Relaxed structures: Li2AgNbO4

In Li2AgNbO4, every Nb atom was replaced by V, Sb or Ta. Each began in the structure of Li2AgNbO4, and the atoms and the lattice relaxed within its symmetry.

Li2AgVO4 (P-6m2), held on the lattice of Li2AgNbO4, relaxed in PBEsol (VASP):
{"group": "P-6m2", "cell": {"a": 3.502, "c": 9.588}, "sites": [["Ag", "1b", 0, 0, 0.5], ["Li", "2h", "1/3", "2/3", 0.2196], ["O", "1c", "1/3", "2/3", 0], ["O", "1f", "2/3", "1/3", 0.5], ["O", "2g", 0, 0, 0.1834], ["V", "1a", 0, 0, 0]]}
